Relaxed point defects in Na2GaAlSe4 (I-42m)

Each is one defect in a periodic cell, named by the atoms that it adds and removes. Nearby atoms may have rearranged, and its site needn't be the most stable one. Unless it was free, the lattice is the bulk crystal's, which may come from another functional.

One Se vacancy (Al6Ga6Na12Se23, charge +2), loosely relaxed in r2SCAN:
47
Lattice="7.6302 -7.6302 0 7.6302 7.6302 0 3.8151 3.8151 9.5429" pbc="T T T"
Al 3.859 -3.777 0.007
Na 11.227 0.061 0.005
Na 7.698 3.597 0.005
Al 3.787 3.78 0.015
Se 10.072 -2.605 1.562
Se 6.369 -1.267 1.587
Se 8.952 1.321 1.608
Se 5.031 2.437 1.564
Se 12.805 2.548 1.567
Se 10.192 5.17 1.573
Se 6.252 6.246 1.568
Ga 3.804 3.8 3.116
Na 7.553 -3.614 3.22
Na 4.021 -0.081 3.222
Al 7.656 0.021 3.182
Na 11.22 0.139 3.168
Na 7.774 3.588 3.17
Ga 11.51 3.868 3.162
Al 6.948 6.942 3.73
Se 12.806 -2.443 4.652
Se 8.964 -1.25 4.756
Se 6.385 1.332 4.754
Se 13.958 1.29 4.81
Se 2.576 2.568 4.777
Se 10.202 2.564 4.751
Se 12.788 5.15 4.804
Se 8.92 6.317 4.815
Na 11.5 0.185 6.336
Al 3.887 3.881 6.291
Na 7.819 3.864 6.341
Ga 7.677 0.043 6.358
Al 11.486 3.85 6.353
Na 15.307 3.955 6.386
Ga 7.681 7.677 6.442
Na 11.591 7.671 6.387
Se 10.15 -2.504 7.867
Se 5.131 2.521 7.873
Se 12.774 2.563 7.932
Se 10.196 5.137 7.932
Se 13.96 -1.299 7.96
Se 8.967 1.332 7.969
Se 14.011 6.376 7.957
Se 8.968 8.958 8.076
Ga 10.964 10.962 9.144
Na 11.375 0.215 9.485
Na 7.847 3.738 9.494
Ga 11.475 3.84 9.529

One Se vacancy (Al6Ga6Na12Se23, charge -2), relaxed in r2SCAN:
47
Lattice="7.6302 -7.6302 0 7.6302 7.6302 0 3.8151 3.8151 9.5429" pbc="T T T"
Al 3.718 3.713 0.011
Ga 8.057 -7.186 0.209
Se 10.037 -2.679 1.599
Se 6.361 -1.288 1.55
Se 8.96 1.336 1.604
Se 4.952 2.388 1.592
Se 12.791 2.572 1.554
Se 10.216 5.161 1.553
Se 6.435 6.429 1.646
Al 7.652 0.017 3.117
Al 15.556 0.298 3.108
Na 7.635 -3.982 3.222
Na 11.751 -0.115 3.189
Na 3.672 -0.003 3.231
Ga 3.72 3.705 3.224
Ga 11.483 3.846 3.172
Na 7.534 4.111 3.185
Se 8.899 -1.295 4.692
Se 6.339 1.261 4.694
Se 10.158 2.53 4.716
Se 2.44 2.429 4.836
Se 5.034 5.02 4.786
Se 12.751 5.116 4.811
Se 13.862 1.246 4.877
Se 8.892 6.24 4.881
Na 11.363 -0.162 6.311
Ga 7.619 -0.018 6.315
Na 7.487 3.74 6.312
Al 11.423 3.792 6.349
Al 3.752 3.746 6.429
Na 15.239 3.755 6.4
Ga 7.58 7.578 6.365
Na 11.383 7.611 6.401
Se 10.052 -2.519 7.808
Se 5.123 2.437 7.82
Se 8.938 1.295 7.924
Se 12.723 2.525 7.932
Se 10.151 5.09 7.929
Se 13.974 6.343 7.95
Se 6.257 6.256 7.958
Se 8.855 8.855 8.055
Al 7.65 0.013 9.502
Na 11.377 0.016 9.46
Na 7.639 3.733 9.461
Na 15.688 3.777 9.541
Ga 11.494 3.866 9.532
Na 11.421 8.068 9.538

One Se vacancy (Al6Ga6Na12Se23, charge +1, atomic moments summing to 0.6 μB), relaxed in r2SCAN:
47
Lattice="7.6302 -7.6302 0 7.6302 7.6302 0 3.8151 3.8151 9.5429" pbc="T T T"
Al 3.812 3.808 0.038
Se 10.091 -2.587 1.584
Se 6.368 -1.272 1.556
Se 8.966 1.335 1.584
Se 5.052 2.455 1.579
Se 12.806 2.556 1.553
Se 10.199 5.173 1.558
Se 13.873 -1.382 1.738
Al 7.659 0.024 3.141
Ga 3.839 3.828 3.149
Na 7.567 -3.648 3.216
Na 3.996 -0.076 3.216
Na 11.277 0.112 3.159
Na 7.744 3.645 3.161
Ga 11.508 3.868 3.151
Al 14.565 -0.693 3.816
Se 8.954 -1.242 4.715
Se 6.39 1.32 4.71
Se 2.566 2.553 4.748
Se 10.197 2.564 4.74
Se 5.173 5.164 4.749
Se 12.789 5.151 4.794
Se 13.935 1.303 4.856
Se 8.929 6.304 4.856
Ga 7.678 0.05 6.334
Na 11.497 0.113 6.34
Al 11.483 3.847 6.345
Al 3.868 3.857 6.318
Na 7.748 3.867 6.34
Na 15.369 3.965 6.377
Na 11.599 7.736 6.378
Ga 7.661 7.662 6.493
Se 10.15 -2.461 7.798
Se 5.187 2.519 7.804
Se 8.973 1.34 7.949
Se 12.774 2.567 7.929
Se 10.199 5.14 7.926
Se 14.012 6.38 7.94
Se 13.943 -1.315 8.06
Se 8.985 8.983 8.073
Ga 10.831 10.818 9.077
Al 7.68 0.045 9.527
Na 11.385 0.143 9.462
Na 7.78 3.749 9.465
Ga 11.482 3.849 9.518
Na 15.122 3.871 9.538
Na 11.507 7.494 9.539

One Se vacancy (Al6Ga6Na12Se23, charge -1, atomic moments summing to 0.5 μB), relaxed in r2SCAN:
47
Lattice="7.6302 -7.6302 0 7.6302 7.6302 0 3.8151 3.8151 9.5429" pbc="T T T"
Al 3.731 3.727 0.001
Ga 0.4 0.394 0.245
Se 6.364 -1.278 1.549
Se 10.039 -2.68 1.595
Se 8.959 1.328 1.602
Se 4.957 2.401 1.59
Se 12.792 2.575 1.563
Se 10.21 5.158 1.561
Se 6.345 6.343 1.618
Al 7.653 0.016 3.135
Al 7.696 7.695 3.115
Na 7.613 -3.864 3.232
Na 11.611 -0.106 3.173
Na 3.801 -0.041 3.232
Ga 3.744 3.733 3.226
Ga 11.479 3.844 3.175
Na 7.538 3.975 3.167
Se 8.906 -1.296 4.714
Se 6.34 1.271 4.711
Se 10.156 2.526 4.721
Se 13.923 1.259 4.783
Se 2.46 2.445 4.823
Se 5.048 5.04 4.802
Se 12.754 5.116 4.814
Se 8.894 6.295 4.784
Na 11.35 -0.144 6.333
Ga 7.624 -0.008 6.331
Na 7.49 3.723 6.332
Al 11.425 3.793 6.344
Al 3.764 3.76 6.434
Na 15.259 3.815 6.4
Ga 7.6 7.599 6.355
Na 11.44 7.622 6.395
Se 10.122 -2.513 7.898
Se 8.938 1.305 7.931
Se 5.119 2.487 7.899
Se 12.736 2.529 7.918
Se 10.158 5.105 7.917
Se 6.274 6.274 7.935
Se 16.496 1.239 8.029
Se 13.978 6.347 7.956
Al 7.654 0.02 9.512
Na 11.373 0.085 9.466
Na 7.711 3.733 9.467
Na 15.591 3.824 9.526
Ga 11.495 3.866 9.522
Na 11.45 7.961 9.521

One Ga vacancy (Al6Ga5Na12Se24, charge -3), relaxed in r2SCAN:
47
Lattice="7.6302 -7.6302 0 7.6302 7.6302 0 3.8151 3.8151 9.5429" pbc="T T T"
Na 7.652 -4.559 0.031
Na 3.083 0.024 0.034
Na 12.169 -0.005 0.022
Al 3.801 3.803 0.039
Na 7.627 4.534 0.024
Se 6.325 -1.296 1.497
Se 8.928 1.31 1.54
Se 10.146 -2.551 1.608
Se 5.078 2.519 1.609
Se 12.724 2.538 1.552
Se 10.17 5.095 1.551
Se 1.371 1.366 1.843
Se 6.245 6.243 1.806
Al 7.621 -0.004 3.049
Al 7.618 7.614 3.093
Na 7.814 -3.925 3.197
Na 11.531 -0.193 3.19
Na 3.709 0.184 3.199
Ga 11.453 3.825 3.156
Na 7.434 3.899 3.192
Ga 11.449 -3.809 3.27
Se 8.896 -1.272 4.637
Se 6.359 1.269 4.643
Se 10.151 2.52 4.729
Se 13.968 1.28 4.766
Se 12.744 5.118 4.76
Se 8.908 6.335 4.771
Se 12.724 -2.534 4.913
Se 2.549 2.543 4.9
Ga 7.645 0.011 6.295
Ga 15.269 0.01 6.345
Al 11.444 3.814 6.324
Na 11.326 -0.051 6.421
Na 7.581 3.692 6.426
Na 15.325 3.959 6.41
Na 11.599 7.699 6.413
Al 3.819 3.817 6.555
Se 10.046 -2.415 7.774
Se 5.216 2.423 7.784
Se 8.931 1.297 7.926
Se 12.738 2.536 7.877
Se 10.164 5.11 7.872
Se 13.975 6.343 7.895
Se 16.539 1.28 8.011
Se 6.341 6.342 7.96
Al 7.632 0.001 9.481
Ga 11.453 3.83 9.478

One Ga vacancy (Al6Ga5Na12Se24, charge -2, atomic moments summing to 0.6 μB), relaxed in r2SCAN:
47
Lattice="7.6302 -7.6302 0 7.6302 7.6302 0 3.8151 3.8151 9.5429" pbc="T T T"
Na 7.612 -4.429 0.007
Na 3.19 -0.015 0.016
Al 3.803 3.804 0.012
Se 6.317 -1.3 1.509
Se 10.156 -2.542 1.577
Se 8.923 1.314 1.554
Se 5.074 2.518 1.582
Se 12.724 2.526 1.565
Se 10.157 5.095 1.564
Se 8.92 -6.324 1.819
Se 6.36 6.306 1.799
Al 7.61 -0.002 3.069
Na 7.727 -3.844 3.179
Ga 11.441 -3.814 3.216
Na 11.444 -0.102 3.166
Na 3.786 0.099 3.178
Na 7.531 3.8 3.183
Ga 11.453 3.827 3.166
Al 7.637 7.63 3.266
Se 8.889 -1.274 4.644
Se 6.35 1.271 4.664
Se 10.15 2.523 4.742
Se 10.171 -5.087 4.815
Se 12.736 -2.522 4.799
Se 13.957 1.296 4.835
Se 12.745 5.116 4.773
Se 8.933 6.334 4.843
Ga 7.644 0.009 6.308
Al 11.445 3.816 6.342
Na 11.344 -0.016 6.399
Ga 15.271 0.014 6.405
Na 7.602 3.713 6.416
Na 15.306 3.952 6.398
Na 11.581 7.675 6.394
Al 11.443 -3.812 6.513
Se 10.073 -2.408 7.751
Se 5.176 2.434 7.784
Se 8.921 1.301 7.943
Se 12.735 2.532 7.897
Se 10.163 5.113 7.893
Se 13.976 6.339 7.914
Se 6.326 6.326 7.972
Se 8.932 8.929 8.023
Al 7.63 0 9.497
Ga 11.449 3.827 9.492
Na 15.892 3.838 9.533
Na 11.474 8.153 9.538

One Al vacancy (Al5Ga6Na12Se24, charge -3), relaxed in r2SCAN:
47
Lattice="7.6302 -7.6302 0 7.6302 7.6302 0 3.8151 3.8151 9.5429" pbc="T T T"
Na 7.785 -3.88 0
Na 3.753 0.152 -0.001
Al 11.441 3.811 0.011
Ga 7.645 -0.001 0.114
Ga 15.263 0.013 0.081
Se 13.86 -1.375 1.334
Se 1.393 1.389 1.369
Se 10.17 -2.53 1.547
Se 5.106 2.54 1.547
Se 12.723 2.533 1.583
Se 10.161 5.094 1.583
Se 6.332 -1.313 1.666
Se 8.946 1.294 1.701
Ga 3.832 3.829 3.144
Na 7.635 -4.552 3.156
Na 3.086 0.004 3.159
Al 7.63 -0.011 3.225
Na 12.162 -0.006 3.151
Ga 11.451 3.822 3.226
Na 7.621 4.609 3.154
Se 2.538 2.535 4.748
Se 8.915 -1.29 4.807
Se 6.344 1.279 4.801
Se 10.151 2.522 4.815
Se 5.111 5.109 4.79
Se 12.738 5.11 4.844
Se 13.851 1.404 4.945
Se 9.058 6.227 4.969
Ga 15.258 0 6.185
Na 11.505 0.084 6.302
Na 15.167 3.757 6.304
Na 7.714 3.871 6.297
Na 11.4 7.557 6.314
Ga 7.638 0.007 6.386
Al 3.815 3.813 6.375
Al 11.44 3.812 6.408
Se 10.16 -2.52 7.907
Se 16.52 1.275 7.87
Se 5.1 2.523 7.915
Se 6.351 6.346 7.856
Se 8.926 1.303 8.015
Se 12.714 2.543 8.029
Se 10.184 5.081 8.043
Se 13.963 6.331 7.984
Na 15.318 3.658 9.532
Al 7.625 7.624 9.462
Na 11.267 7.699 9.54

One Al vacancy (Al5Ga6Na12Se24, charge -2, atomic moments summing to 0.6 μB), relaxed in r2SCAN:
47
Lattice="7.6302 -7.6302 0 7.6302 7.6302 0 3.8151 3.8151 9.5429" pbc="T T T"
Na 11.427 -0.096 0.007
Na 3.856 0.068 0.013
Na 7.529 3.802 0.014
Al 11.443 3.813 0.005
Ga 7.658 0.004 0.093
Se 8.952 -6.27 1.322
Se 13.918 -1.335 1.333
Se 10.17 -2.528 1.584
Se 5.102 2.53 1.587
Se 12.733 2.533 1.575
Se 10.163 5.106 1.575
Se 6.346 -1.31 1.651
Se 8.953 1.298 1.691
Na 7.606 -4.376 3.17
Na 3.167 -0.025 3.175
Al 7.637 -0.005 3.218
Na 12.069 0.016 3.158
Ga 3.833 3.83 3.172
Ga 11.454 3.824 3.216
Na 7.644 4.5 3.165
Se 2.515 2.513 4.73
Se 8.919 -1.294 4.794
Se 6.346 1.285 4.789
Se 10.155 2.525 4.798
Se 5.122 5.123 4.785
Se 12.739 5.113 4.831
Se 13.877 1.389 4.947
Se 9.026 6.218 4.993
Ga 15.267 0.009 6.211
Na 11.469 0.076 6.307
Al 3.807 3.805 6.319
Na 7.697 3.823 6.317
Na 15.173 3.782 6.331
Na 11.425 7.547 6.328
Ga 7.638 0.004 6.371
Al 11.439 3.814 6.4
Se 10.137 -2.523 7.844
Se 5.108 2.514 7.854
Se 8.931 1.299 8.005
Se 12.726 2.54 8.012
Se 10.186 5.086 8.036
Se 6.34 6.339 7.991
Se 13.964 6.335 7.977
Se 8.897 8.895 7.957
Ga 11.426 -3.82 9.47
Na 11.512 0.045 9.541
Al 7.637 7.632 9.532

One interstitial Se atom (Al6Ga6Na12Se25, charge -2), loosely relaxed in r2SCAN:
49
Lattice="7.6302 -7.6302 0 7.6302 7.6302 0 3.8151 3.8151 9.5429" pbc="T T T"
Na 4.149 -0.183 0.022
Ga 7.552 7.552 0.049
Al 3.845 3.571 0.068
Na 7.243 -4.167 0.151
Se 12.473 2.26 1.231
Se 10.327 -2.556 1.531
Se 6.517 -1.39 1.542
Se 10.261 5.208 1.472
Se 8.909 1.342 1.558
Se 6.284 6.177 1.589
Se 5.097 2.341 1.69
Se 8.615 -6.338 1.776
Na 8.252 -3.398 3.077
Al 7.614 0.076 3.134
Na 7.878 3.812 3.147
Ga 11.704 4.149 3.14
Na 3.334 0.214 3.164
Na 11.398 0.417 3.19
Ga 3.893 3.779 3.225
Al 15.031 -0.154 3.312
Se 13.658 3.317 4.162
Se 8.996 -1.093 4.746
Se 6.489 1.523 4.688
Se 10.259 2.74 4.694
Se 8.837 6.148 4.682
Se 10.056 -5.06 4.782
Se 5.141 5.008 4.836
Se 12.271 6.086 4.86
Se 13.82 0.737 5.168
Al 11.817 4.036 6.064
Ga 7.582 0.141 6.302
Na 7.929 3.696 6.332
Na 15.312 4.153 6.304
Na 11.238 0.304 6.384
Al 3.83 3.762 6.366
Ga 7.613 7.11 6.537
Na 11.156 7.943 6.471
Se 12.906 2.649 7.832
Se 13.814 6.5 7.782
Se 10.124 -2.625 7.899
Se 10.248 5.024 7.873
Se 8.962 1.277 7.974
Se 5.015 2.444 7.98
Se 8.869 8.658 8.011
Se 6.416 5.878 8.253
Al 15.161 7.57 9.439
Na 15.246 3.647 9.494
Ga 11.535 3.777 9.451
Na 11.319 7.406 9.497

One interstitial Se atom (Al6Ga6Na12Se25, charge -1, atomic moments summing to 0.7 μB), loosely relaxed in r2SCAN:
49
Lattice="7.6302 -7.6302 0 7.6302 7.6302 0 3.8151 3.8151 9.5429" pbc="T T T"
Ga 7.616 7.571 0.011
Na 7.358 -4.027 0.11
Se 12.577 2.388 1.411
Se 10.302 -2.525 1.541
Se 10.228 5.146 1.534
Se 6.307 6.173 1.478
Se 6.44 -1.366 1.589
Se 8.897 1.314 1.567
Se 5.084 2.391 1.596
Se 8.682 -6.338 1.738
Na 8.226 -3.461 3.088
Na 3.423 0.215 3.126
Al 7.612 0.05 3.152
Na 11.244 0.22 3.158
Ga 3.887 3.762 3.193
Na 7.851 3.769 3.158
Ga 11.678 3.951 3.199
Al 7.438 7.429 3.186
Se 13.764 3.459 4.558
Se 8.994 -1.149 4.745
Se 6.444 1.459 4.707
Se 10.261 2.659 4.748
Se 8.809 6.202 4.707
Se 10.089 -5.091 4.779
Se 5.136 4.984 4.807
Se 12.2 5.934 4.768
Se 13.632 0.672 4.861
Al 11.753 3.977 6.187
Ga 7.603 0.105 6.31
Na 7.841 3.745 6.334
Na 11.255 0.171 6.42
Al 3.837 3.768 6.357
Ga 7.557 7.346 6.405
Na 11.279 7.913 6.441
Na 15.55 4.167 6.457
Se 13.896 6.413 7.819
Se 10.192 -2.546 7.927
Se 12.826 2.559 7.922
Se 10.222 5.037 7.911
Se 8.853 8.784 7.905
Se 8.931 1.275 7.985
Se 5.084 2.476 7.951
Se 6.363 6.103 8.085
Na 7.84 3.672 9.519
Na 15.236 3.696 9.537
Ga 11.482 3.751 9.495
Na 11.389 7.448 9.514
Al 7.655 7.496 9.54
Al 15.174 7.585 9.483

One interstitial Na atom (Al6Ga6Na13Se24, charge +1), loosely relaxed in r2SCAN:
49
Lattice="7.6302 -7.6302 0 7.6302 7.6302 0 3.8151 3.8151 9.5429" pbc="T T T"
Ga 7.652 -0.073 0.033
Ga 15.235 0.049 0.031
Na 7.608 3.798 0.005
Se 10.508 -2.372 1.453
Se 12.386 2.42 1.487
Se 8.848 1.317 1.633
Se 5.124 2.43 1.603
Se 10.057 5.199 1.57
Se 6.364 6.302 1.584
Se 8.714 -6.165 1.727
Se 6.435 -1.431 1.685
Na 8.58 -3.017 3.062
Al 7.58 0.07 3.231
Na 11.353 0.051 3.182
Na 3.663 0.173 3.203
Na 7.583 3.811 3.195
Ga 11.231 3.838 3.169
Ga 3.965 3.862 3.164
Al 7.572 7.549 3.228
Na 14.194 3.039 3.298
Se 10.064 -4.957 4.7
Se 8.983 6.328 4.74
Se 6.206 1.287 4.778
Se 10.031 2.525 4.793
Se 12.702 5.011 4.773
Se 8.955 -1.081 4.88
Se 13.825 0.997 4.913
Se 5.18 5.077 4.853
Al 11.424 -3.807 6.37
Na 11.448 -0.081 6.394
Ga 7.52 0.098 6.419
Al 11.405 3.737 6.381
Na 7.595 3.798 6.39
Na 15.238 3.892 6.39
Ga 7.705 7.494 6.427
Na 11.433 7.52 6.386
Se 10.112 -2.521 7.939
Se 12.725 2.457 7.946
Se 13.845 6.348 7.913
Se 9.038 8.846 7.919
Se 8.837 1.327 8.046
Se 5.076 2.567 7.974
Se 10.143 5.014 7.982
Se 6.399 6.239 8.033
Na 11.197 -0.09 9.511
Na 7.696 3.769 9.523
Na 15.307 3.812 9.504
Al 7.766 7.556 9.5
Al 15.067 7.679 9.51

One interstitial Ga atom (Al6Ga7Na12Se24, charge +3), loosely relaxed in r2SCAN:
49
Lattice="7.6302 -7.6302 0 7.6302 7.6302 0 3.8151 3.8151 9.5429" pbc="T T T"
Na 7.616 -3.717 0.018
Ga 7.726 0.057 0.033
Na 11.41 0.083 0.037
Al 3.848 3.782 0.014
Se 10.058 5.372 1.334
Se 10.19 -2.522 1.526
Se 6.305 6.275 1.505
Se 8.799 -6.244 1.648
Se 6.393 -1.258 1.577
Se 5.083 2.48 1.602
Se 12.728 2.658 1.613
Se 8.98 1.376 1.655
Al 7.649 7.49 3.047
Na 8.004 -3.506 3.095
Na 11.365 -0.394 3.15
Na 3.661 0.352 3.118
Na 7.287 3.747 3.147
Ga 11.061 4.312 3.103
Ga 11.413 -3.839 3.183
Al 7.654 0.048 3.173
Ga 12.79 2.637 4.024
Se 10.349 2.572 4.703
Se 8.982 6.281 4.673
Se 10.044 -5.09 4.779
Se 8.972 -1.219 4.764
Se 13.831 0.76 4.803
Se 6.332 1.269 4.773
Se 5.113 5.021 4.803
Se 12.904 4.985 4.759
Al 11.401 -3.843 6.368
Na 11.442 -0.296 6.447
Ga 7.68 0.045 6.37
Na 7.421 3.734 6.413
Na 11.533 7.841 6.424
Al 11.489 3.876 6.498
Na 15.508 3.923 6.477
Ga 7.897 7.413 6.528
Se 5.094 2.538 7.945
Se 12.819 2.558 7.938
Se 10.153 -2.507 7.951
Se 9 1.36 7.95
Se 10.225 5.194 7.953
Se 6.419 6.232 7.987
Se 14.028 6.362 7.972
Se 8.994 8.903 8.003
Ga 11.44 -3.786 9.529
Al 7.614 0.148 9.464
Na 7.864 3.899 9.512
Na 11.437 7.592 9.539

One interstitial Ga atom (Al6Ga7Na12Se24, charge +1), relaxed in r2SCAN:
49
Lattice="7.6302 -7.6302 0 7.6302 7.6302 0 3.8151 3.8151 9.5429" pbc="T T T"
Al 3.868 3.794 0.006
Ga 7.632 7.599 0.036
Na 7.493 -3.982 0.119
Se 12.543 2.493 1.424
Se 8.947 1.525 1.521
Se 10.187 5.235 1.514
Se 10.434 -2.303 1.591
Se 6.468 -1.136 1.571
Se 5.067 2.486 1.615
Se 6.329 6.243 1.571
Se 8.805 -6.349 1.724
Ga 8.275 -2.721 2.93
Na 11.45 0.185 3.116
Al 7.663 0.324 3.113
Ga 11.396 3.891 3.107
Na 3.706 0.077 3.192
Ga 3.904 3.836 3.247
Na 7.652 3.882 3.182
Al 7.579 7.443 3.233
Na 14.43 2.825 3.293
Se 9.087 -0.945 4.674
Se 6.319 1.409 4.741
Se 10.166 2.601 4.734
Se 12.805 5.111 4.695
Se 10.105 -5.051 4.767
Se 8.979 6.28 4.787
Se 13.804 0.908 4.9
Se 5.179 5.053 4.878
Na 15.394 4.094 6.149
Ga 7.637 0.173 6.334
Al 11.508 3.856 6.309
Al 3.833 3.769 6.385
Na 7.686 3.804 6.357
Ga 7.689 7.488 6.449
Na 11.479 7.617 6.379
Na 11.501 -0.089 6.45
Se 13.985 6.403 7.808
Se 10.169 -2.552 7.943
Se 12.814 2.602 7.908
Se 10.207 5.157 7.874
Se 8.975 1.369 7.97
Se 5.104 2.497 7.975
Se 8.957 8.881 7.964
Se 6.36 6.26 8.078
Al 7.557 0.094 9.439
Na 15.322 3.838 9.371
Na 7.635 3.869 9.521
Ga 11.553 3.949 9.464
Na 11.39 7.675 9.52

One interstitial Ga atom (Al6Ga7Na12Se24, charge +2, atomic moments summing to 0.6 μB), relaxed in r2SCAN:
49
Lattice="7.6302 -7.6302 0 7.6302 7.6302 0 3.8151 3.8151 9.5429" pbc="T T T"
Na 7.46 -4.047 0.007
Ga 7.607 7.604 0.005
Se 8.928 1.523 1.522
Se 12.57 2.497 1.471
Se 10.194 5.233 1.525
Se 10.531 -2.302 1.578
Se 5.072 2.425 1.602
Se 6.331 6.262 1.577
Se 8.795 -6.308 1.671
Se 6.585 -1.268 1.658
Ga 8.497 -2.488 2.865
Na 11.528 0.22 3.149
Al 7.654 0.383 3.15
Ga 11.397 3.888 3.13
Na 3.625 0.096 3.195
Ga 3.983 3.813 3.245
Na 7.698 3.968 3.17
Al 7.585 7.505 3.213
Na 14.537 2.992 3.289
Se 10.028 -4.948 4.696
Se 9.09 -0.928 4.679
Se 10.13 2.587 4.729
Se 12.802 5.083 4.739
Se 6.259 1.389 4.766
Se 8.985 6.322 4.767
Se 13.842 1.005 4.876
Se 5.199 5.06 4.882
Na 7.688 3.816 6.337
Al 11.486 3.804 6.328
Na 15.284 3.967 6.286
Na 11.545 -0.073 6.423
Ga 7.542 0.148 6.378
Al 3.796 3.793 6.367
Ga 7.683 7.517 6.422
Na 11.411 7.541 6.403
Se 10.129 -2.546 7.925
Se 5.057 2.485 7.939
Se 12.813 2.546 7.916
Se 10.168 5.065 7.921
Se 13.946 6.364 7.859
Se 8.942 1.33 7.957
Se 6.345 6.247 8.021
Se 8.965 8.859 7.976
Na 15.358 3.874 9.421
Al 7.557 0.06 9.469
Na 7.518 3.809 9.468
Ga 11.587 3.902 9.473
Al 7.704 7.519 9.501
Na 11.413 7.687 9.524

One interstitial Al atom (Al7Ga6Na12Se24, charge +3), loosely relaxed in r2SCAN:
49
Lattice="7.6302 -7.6302 0 7.6302 7.6302 0 3.8151 3.8151 9.5429" pbc="T T T"
Na 7.588 -3.697 0.016
Ga 7.698 0.051 0.045
Na 11.398 0.12 0.043
Al 3.849 3.791 0.007
Se 10.02 5.355 1.325
Se 10.188 -2.524 1.525
Se 13.931 -1.312 1.51
Se 8.843 -6.241 1.608
Se 6.37 -1.258 1.597
Se 8.976 1.365 1.648
Se 5.105 2.498 1.589
Se 12.693 2.683 1.67
Al 7.669 7.535 3.032
Na 8.016 -3.558 3.103
Na 11.39 -0.426 3.148
Na 3.739 0.35 3.129
Na 7.294 3.798 3.144
Ga 11.019 4.341 3.118
Al 7.661 0.039 3.18
Ga 3.801 3.797 3.173
Al 12.685 2.637 4.043
Se 8.99 6.286 4.647
Se 10.325 2.543 4.709
Se 10.084 -5.102 4.766
Se 8.97 -1.241 4.764
Se 13.951 0.907 4.8
Se 6.355 1.275 4.782
Se 5.118 5.043 4.797
Se 12.871 4.956 4.767
Al 11.411 -3.835 6.357
Na 11.52 -0.302 6.44
Ga 7.691 0.025 6.374
Na 7.414 3.724 6.408
Na 11.564 7.835 6.425
Na 15.513 3.812 6.482
Al 11.459 3.86 6.514
Ga 7.92 7.393 6.523
Se 10.15 -2.502 7.934
Se 5.096 2.54 7.937
Se 12.791 2.541 7.95
Se 8.988 1.342 7.973
Se 10.194 5.181 7.959
Se 6.419 6.243 7.973
Se 14.017 6.346 7.964
Se 9.009 8.897 7.998
Ga 11.442 -3.773 9.513
Al 7.587 0.127 9.466
Na 7.796 3.906 9.517
Na 11.42 7.578 9.538

One interstitial Al atom (Al7Ga6Na12Se24, charge +2, atomic moments summing to 0.7 μB), relaxed in r2SCAN:
49
Lattice="7.6302 -7.6302 0 7.6302 7.6302 0 3.8151 3.8151 9.5429" pbc="T T T"
Ga 7.691 0.018 0.037
Na 11.476 0.051 0.019
Al 3.837 3.811 0.043
Na 7.727 3.768 0.006
Se 10.128 5.219 1.286
Se 12.867 2.457 1.438
Se 6.378 6.288 1.55
Se 10.182 -2.531 1.589
Se 6.369 -1.3 1.588
Se 1.337 1.295 1.602
Se 8.982 1.316 1.642
Se 5.13 2.508 1.576
Na 8 -3.73 3.112
Na 11.425 -0.387 3.143
Na 3.922 0.339 3.111
Na 7.305 3.698 3.132
Al 7.664 7.592 3.066
Al 7.67 -0.013 3.169
Ga 3.841 3.8 3.19
Ga 10.441 4.838 3.606
Al 12.465 2.806 3.699
Se 13.932 1.194 4.678
Se 10.274 2.506 4.719
Se 12.794 4.98 4.739
Se 8.961 -1.298 4.753
Se 6.381 1.254 4.769
Se 2.518 2.495 4.764
Se 5.154 5.084 4.793
Se 8.904 6.377 4.792
Al 3.831 3.792 6.338
Na 11.445 -0.212 6.421
Ga 7.699 -0.007 6.376
Na 7.477 3.802 6.423
Na 15.472 3.88 6.439
Na 11.503 7.788 6.434
Al 11.498 3.782 6.495
Ga 15.297 0.044 6.567
Se 10.203 -2.543 7.916
Se 9.011 1.295 7.948
Se 5.138 2.52 7.893
Se 10.205 5.127 7.937
Se 14.035 6.309 7.943
Se 12.811 2.507 7.976
Se 6.335 6.325 8.036
Se 8.976 8.977 8.094
Al 7.705 -0.007 9.51
Na 11.46 0.047 9.533
Ga 3.872 3.808 9.51
Na 7.753 3.798 9.529

Se in place of one Na atom (Al6Ga6Na11Se25, charge +1), relaxed in r2SCAN:
48
Lattice="7.6302 -7.6302 0 7.6302 7.6302 0 3.8151 3.8151 9.5429" pbc="T T T"
Na 11.401 -0.162 0.361
Se 7.57 -3.809 1.273
Se 8.764 -6.27 1.45
Se 10.096 -2.732 1.427
Se 6.474 -1.341 1.388
Se 5.089 2.389 1.444
Se 12.789 2.706 1.405
Se 10.194 5.23 1.449
Se 13.915 -1.323 1.516
Se 9.008 1.3 1.524
Na 3.818 0.008 3.118
Al 7.732 -0.034 3.076
Al 15.162 0.016 3.095
Ga 3.831 3.658 3.092
Na 7.656 3.811 3.061
Ga 11.48 3.984 3.088
Na 7.682 -3.867 3.966
Na 11.45 -0.02 3.973
Se 6.372 1.276 4.558
Se 10.181 2.621 4.595
Se 5.112 5 4.646
Se 8.927 6.373 4.579
Se 8.93 -1.312 4.696
Se 13.957 1.29 4.711
Se 2.541 2.398 4.693
Se 12.78 5.208 4.713
Ga 7.629 0.054 6.227
Al 3.795 3.772 6.243
Na 7.677 3.82 6.18
Al 11.481 3.844 6.227
Ga 7.669 7.607 6.246
Na 11.492 7.631 6.274
Na 15.222 3.93 6.819
Se 6.402 6.176 7.749
Se 10.081 -2.592 7.792
Na 11.461 -0.008 7.79
Se 8.894 1.442 7.773
Se 12.828 2.595 7.789
Se 10.217 5.131 7.821
Se 5.059 2.506 7.857
Se 13.96 6.438 7.868
Se 8.901 8.871 7.928
Al 7.629 0.177 9.348
Na 7.581 3.806 9.321
Ga 18.951 3.767 9.396
Ga 11.582 3.888 9.373
Al 7.62 7.445 9.368
Na 11.411 7.663 9.403
